Relaxed crystal structures

Ca2CrNbO6 (P21/c), relaxed in r2SCAN:
{"group": "P2_1/n", "cell": {"a": 5.4, "b": 5.513, "c": 7.694, "beta": 89.8}, "sites": [["Ca", "4e", 0.0104, 0.0459, 0.2514], ["Nb", "2c", 0.5, 0, 0.5], ["Cr", "2b", 0.5, 0, 0], ["O", "4e", 0.2941, 0.2926, 0.0423], ["O", "4e", 0.2937, 0.2918, 0.4556], ["O", "4e", 0.0831, 0.5229, 0.7497]]}
